Relaxed structures from a DFT study of gaseous AlCl2(PH3); name: dichloro(phosphine)aluminium

They can include metastable forms and fragments. An ion may have rearranged or come apart. Learned potentials proposed many of the starting structures.

The neutral form of AlCl2(PH3) (1 Al, 2 Cl, 3 H and 1 P atoms, doublet), relaxed in ωB97X-D3(BJ):
7
pbc="F F F"
Al -1.659 0.266 -0.137
Cl -1.98 -1.488 1.043
Cl -1.414 2.065 0.992
P 0.784 -0.133 -0.43
H 1.538 -0.238 0.751
H 1.194 -1.3 -1.095
H 1.537 0.827 -1.125

The cation of AlCl2(PH3) (1 Al, 2 Cl, 3 H and 1 P atoms, charge +1, singlet), relaxed in ωB97X-D3(BJ):
7
pbc="F F F"
Al -1.175 0.243 0.742
Cl -1.887 -1.522 1.453
Cl -1.669 2.211 0.819
P 0.828 -0.149 -0.533
H 1.867 -0.693 0.234
H 0.651 -1.073 -1.572
H 1.385 0.982 -1.143

The anion of AlCl2(PH3) (1 Al, 2 Cl, 3 H and 1 P atoms, charge -1, singlet), relaxed in ωB97X-D3(BJ):
7
pbc="F F F"
Al -2.5 0.763 1.713
Cl -2.091 -1.288 0.81
Cl -1.081 1.966 0.399
P 1.364 -0.088 -1.219
H 0.261 -0.712 -0.6
H 2.238 -1.199 -1.058
H 1.809 0.558 -0.045
